Relaxed surfaces of GeS3Sc2 (P-3m1)

Miller indices refer to the conventional cell with roughly a = 3.7 Å, c = 9.0 Å. A slab's termination, or an adsorbate's site, needn't be the most stable one. Unless it was free, the lattice is the bulk crystal's, which may come from another functional.

A (10-10) slab (10 Ge, 30 S and 20 Sc atoms), relaxed in r2SCAN:
60
Lattice="7.4486 0 0 0 9.2613 0 0 0 32.1019" pbc="T T F"
S 1.89 3.111 6.7
S 5.728 1.873 7.308
Ge 1.915 0.937 7.536
Ge 7.124 0.132 8.006
Sc 3.694 2.844 8.422
Sc 0.124 3.069 8.486
S 5.554 4.697 9.494
S 1.851 4.741 9.619
Sc 7.385 6.072 10.748
S 3.707 1.771 10.751
S 7.398 1.82 10.775
Sc 3.721 6.038 10.782
S 1.821 7.678 11.651
S 5.53 7.683 11.667
Sc 1.836 3.278 11.774
Sc 5.547 3.294 11.755
Ge 3.794 0.116 12.441
Ge 0.101 0.169 12.463
S 7.408 4.718 12.836
S 3.677 4.7 12.851
Sc 1.824 6.169 13.837
Sc 5.536 6.161 13.822
S 1.78 1.697 13.903
S 5.521 1.701 13.912
Sc 3.669 3.249 14.913
Sc 7.387 3.257 14.922
S 3.643 7.641 15.024
S 7.361 7.642 15.014
Ge 5.769 0.056 16.01
S 1.8 4.681 16.034
S 5.524 4.681 16.036
Ge 2.046 0.048 16.055
S 7.364 1.722 17.046
S 3.639 1.719 17.054
Sc 3.673 6.105 17.15
Sc 7.394 6.114 17.154
Sc 1.809 3.19 18.231
Sc 5.549 3.199 18.25
S 1.799 7.667 18.159
S 5.506 7.654 18.17
S 3.672 4.641 19.235
S 7.405 4.662 19.218
Ge 3.823 9.176 19.593
Ge 0.094 9.25 19.638
Sc 1.818 6.085 20.295
Sc 5.552 6.067 20.317
S 1.795 1.692 20.428
S 5.537 1.67 20.395
Sc 3.707 3.287 21.321
Sc 7.372 3.318 21.286
S 3.712 7.542 21.297
S 7.403 7.587 21.323
S 1.793 4.626 22.45
S 5.542 4.653 22.577
Sc 3.562 6.276 23.59
Sc 0.003 6.508 23.649
Ge 4.017 9.212 24.072
Ge 1.776 8.411 24.546
S 5.408 7.468 24.766
S 1.8 6.235 25.378
